Relaxed structures from a DFT study of gaseous MnF; name: manganese monofluoride

They can include metastable forms and fragments. An ion may have rearranged or come apart. Learned potentials proposed many of the starting structures.

The neutral form of MnF (1 F and 1 Mn atoms, septet), relaxed in ωB97X-D3(BJ):
2
pbc="F F F"
Mn -0.264 -0.254 -0.842
F 0.264 0.254 0.842

The cation of MnF (1 F and 1 Mn atoms, charge +1, sextet), relaxed in ωB97X-D3(BJ):
2
pbc="F F F"
Mn -0.243 -0.228 -0.802
F 0.243 0.228 0.802

The anion of MnF (1 F and 1 Mn atoms, charge -1, sextet), relaxed in ωB97X-D3(BJ):
2
pbc="F F F"
Mn -0.267 -0.25 -0.881
F 0.267 0.25 0.881
